Relaxed structures: C2/m Sr2Ru3O10(100) on Cmcm TiSi2(001)

2 cells of Sr2Ru3O10(100) on 3 of TiSi2(001), with [011] along [310]; the film is strained by +3.2% and −4.4% in the plane and +1.4% along its normal. The learned potential PET-MAD placed the film on the substrate, for up to three pairs of terminations. DFT then relaxed up to 6 Å on each side of the interface, with the rest of the substrate held and the rest of the film rigid, and the same atoms of each slab alone.

The interface (60 O, 18 Ru, 42 Si, 12 Sr and 21 Ti atoms), relaxed in r2SCAN+rVV10:
153
Lattice="5.2836 6.7505 0 -5.2836 6.7505 0 0 0 40.96" pbc="T T F"
Si -3.522 7.344 6.797
Si 0 7.344 6.797
Si 3.523 7.344 6.797
Si -0.001 3.375 6.948
Si -1.762 10.126 6.948
Si 1.761 10.126 6.948
Ti -1.759 5.375 6.997
Ti 1.763 5.375 6.997
Ti 0.002 12.126 6.997
Ti 0.001 1.374 8.681
Si -1.758 3.388 8.655
Si 1.765 3.388 8.655
Si -3.522 5.963 8.714
Si 0.001 5.963 8.714
Si 3.523 5.963 8.714
Ti -1.76 8.125 8.681
Ti 1.762 8.125 8.681
Si 0.003 10.138 8.655
Si 0 3.367 10.471
Ti -1.761 5.349 10.496
Ti 1.762 5.349 10.496
Si -3.523 7.563 10.467
Si -0.001 7.563 10.467
Si 3.522 7.563 10.467
Si -1.762 10.118 10.471
Si 1.761 10.118 10.471
Ti 0 12.1 10.496
Ti 0 1.392 12.229
Si -1.761 3.379 12.229
Si 1.761 3.379 12.229
Si -3.522 5.962 12.229
Si 0 5.962 12.229
Si 3.522 5.962 12.229
Ti -1.761 8.143 12.229
Ti 1.761 8.143 12.229
Si 0 10.13 12.229
Si -0.017 3.368 14.009
Ti -1.782 5.374 14.012
Ti 1.769 5.376 13.992
Si -0.03 7.507 14.021
Si 3.537 7.519 14.031
Si -1.731 10.143 14.021
Si 1.756 10.144 14.026
Ti -0.001 12.147 14.01
Si -3.529 7.521 14.055
Ti 1.729 8.111 15.703
Si 1.794 3.46 15.778
Si -0.012 5.879 15.831
Ti -1.77 8.157 15.843
Ti -0.012 1.407 15.857
Si -1.811 3.413 15.87
Si -3.538 6.021 15.88
Si 3.523 6.002 15.904
Si 0.04 10.153 15.861
Si 0.077 3.49 17.372
Si -1.756 10.234 17.47
Si 0.034 7.35 17.578
Si 1.88 9.944 17.706
Si 3.366 7.562 17.767
Ti -1.846 5.396 17.952
Ti 1.821 5.455 17.963
Ti 0.04 12.205 18.007
Si -3.241 7.948 18.066
O -3.56 6.425 18.68
O 2.723 8.865 18.764
O -3.072 8.879 19.388
O -1.471 5.166 19.695
O 1.956 5.461 19.799
O -0.391 12.147 19.836
Sr -0.456 8.881 20.041
Sr -0.409 2.378 20.078
O 1.113 10.214 21.197
Ru -4.262 5.537 21.348
Ru 3.403 5.481 21.344
O -4.372 7.453 21.34
O 3.471 7.539 21.326
O -1.758 7.398 21.474
O -1.751 10.212 21.49
O 0.942 3.559 21.637
Ru -1.662 5.463 21.645
Ru 0.882 5.536 21.629
O 0.875 7.479 21.576
Ru -3.075 8.814 21.683
O -1.684 3.495 21.802
Ru 2.234 8.844 21.879
O -0.376 12.108 22.587
O -3.093 5.585 22.897
O 2.307 5.599 22.91
O -0.38 5.505 23.068
O -3.074 8.799 23.524
Sr -0.281 2.803 23.744
O 2.115 8.905 23.652
Sr -0.55 9.556 23.664
Sr -3.164 6.944 25.139
Sr 2.12 6.944 25.139
O -0.52 0.76 25.209
O -0.52 7.51 25.209
O -0.52 4.203 25.581
O -0.52 10.953 25.581
O -3.162 4.248 25.825
O 2.121 4.248 25.825
O 0.785 2.18 27.023
O -1.826 8.933 27.024
O 0.785 8.931 27.023
O 3.457 8.933 27.024
Ru -0.521 0.775 27.079
Ru -1.725 4.149 27.081
Ru 0.684 4.149 27.079
O -4.505 6.124 27.135
O -1.82 6.124 27.131
O 0.779 6.124 27.135
O 3.464 6.124 27.131
Ru -0.521 7.526 27.079
Ru -1.725 10.9 27.081
Ru 0.684 10.899 27.079
O -3.162 4.063 28.335
O 2.121 4.063 28.335
O -0.519 4.101 28.58
O -0.519 10.851 28.58
O -0.522 0.806 28.948
O -0.522 7.557 28.948
Sr -3.164 8.118 29.021
Sr 2.12 8.118 29.021
Sr -0.519 5.574 30.526
Sr -0.519 12.324 30.526
O -3.153 6.1 30.618
O 2.131 6.1 30.618
O 2.129 3.028 30.978
O 2.129 9.778 30.978
O -0.516 3.072 31.273
O -0.516 9.822 31.273
O -4.503 7.642 32.177
O -1.813 7.642 32.176
O 0.781 7.642 32.177
O 3.47 7.642 32.176
Ru -3.16 6.179 32.437
Ru 2.124 6.179 32.437
Ru -1.972 2.8 32.48
Ru 0.942 2.798 32.479
Ru 0.942 9.549 32.479
Ru -1.972 9.55 32.48
O -1.841 4.847 32.678
O 0.809 4.847 32.675
O 3.443 4.847 32.678
O 0.809 11.597 32.675
O -0.516 2.66 33.758
O -0.516 9.41 33.758
O -3.157 9.377 33.945
O 2.127 9.377 33.945
Sr -0.516 6.803 34.081
Sr 4.767 6.803 34.081
O -3.155 6.673 34.176
O 2.128 6.673 34.176

The strained slab of C2/m Sr2Ru3O10(100) alone (60 O, 18 Ru and 12 Sr atoms), relaxed in r2SCAN+rVV10:
90
Lattice="5.2836 6.7505 0 -5.2836 6.7505 0 0 0 28" pbc="T T F"
O -3.501 8.556 6.905
O 1.782 8.556 6.905
Sr -0.86 1.624 7.028
Sr -0.86 8.374 7.028
O -3.501 5.798 7.143
O 1.783 5.798 7.143
O -0.859 5.797 7.353
O 4.424 5.797 7.353
O -2.187 3.596 8.452
O 0.468 3.596 8.452
O -2.187 10.347 8.452
O 0.468 10.347 8.452
Ru -2.32 5.614 8.611
Ru 0.601 5.614 8.611
Ru 2.964 5.614 8.611
Ru 0.601 12.364 8.611
Ru -3.502 8.993 8.667
Ru 1.782 8.992 8.667
O 0.452 0.81 8.907
O -2.171 7.561 8.906
O 0.452 7.561 8.907
O 3.112 7.561 8.906
O -0.859 5.41 9.82
O -0.859 12.16 9.82
O -3.501 5.424 10.119
O 1.783 5.424 10.119
O 1.783 2.34 10.499
O 1.783 9.091 10.499
Sr -0.862 2.861 10.556
Sr -0.862 9.612 10.556
Sr -3.508 7.062 12.059
Sr 1.776 7.062 12.059
O -0.864 7.628 12.129
O 4.419 7.629 12.129
O -0.864 4.321 12.502
O -0.864 11.071 12.502
O 1.777 4.366 12.746
O 1.777 11.117 12.746
O 0.441 2.298 13.944
O 0.441 9.049 13.944
O -2.171 9.051 13.944
O 3.113 9.051 13.944
Ru -2.069 4.267 14.002
Ru 0.34 4.267 14
Ru 3.215 4.267 14.002
Ru -0.865 7.644 13.999
Ru 4.418 7.644 13.999
Ru 0.34 11.018 14
O -4.849 6.242 14.056
O -2.164 6.242 14.051
O 0.434 6.242 14.056
O 3.119 6.242 14.051
O 1.777 4.181 15.255
O 1.777 10.932 15.255
O -0.863 4.219 15.5
O -0.863 10.97 15.5
O -0.866 7.675 15.869
O 4.417 7.675 15.869
Sr -3.508 8.236 15.941
Sr 1.776 8.236 15.941
Sr -0.863 5.692 17.447
Sr 4.421 5.692 17.447
O -3.497 6.218 17.539
O 1.787 6.218 17.539
O 1.785 3.146 17.898
O 1.785 9.897 17.898
O -0.86 3.19 18.193
O -0.86 9.941 18.193
O 0.437 1.01 19.097
O -2.158 7.76 19.096
O 0.437 7.761 19.097
O 3.126 7.76 19.096
Ru 0.598 2.916 19.4
Ru -3.504 6.297 19.358
Ru 1.78 6.297 19.358
Ru -2.316 9.669 19.4
Ru 0.598 9.667 19.4
Ru 2.967 9.669 19.4
O -2.185 4.965 19.599
O 0.465 4.965 19.596
O 3.099 4.965 19.599
O 0.465 11.715 19.596
O -0.86 2.778 20.679
O -0.86 9.529 20.679
O 1.782 2.744 20.865
O 1.782 9.495 20.865
Sr -0.861 6.922 21.002
Sr 4.423 6.922 21.002
O -3.499 6.791 21.097
O 1.784 6.791 21.097
